Relaxed structures from a DFT study of a free-standing 0.61 nm thick (001) film of TiAl (P4/mmm); indices of the four-atom cell, 3 atomic layers, both faces Al-terminated

They can include metastable forms, forms that only their symmetry keeps from distorting, and reference structures, such as a clean host or a free molecule. Many lattices were held, and may come from another functional.

A film (2 Al and 1 Ti atoms), relaxed in PBEsol:
3
Lattice="2.8119 0 0 0 2.8119 0 0 0 19.1" pbc="T T F"
Al 0 0 7.662
Ti 1.406 1.406 9.55
Al 0 0 11.438

A film (2 Al and 1 Ti atoms), relaxed in r2SCAN:
3
Lattice="2.8119 0 0 0 2.8119 0 0 0 19.1" pbc="T T F"
Al 0 0 7.659
Ti 1.406 1.406 9.55
Al 0 0 11.441
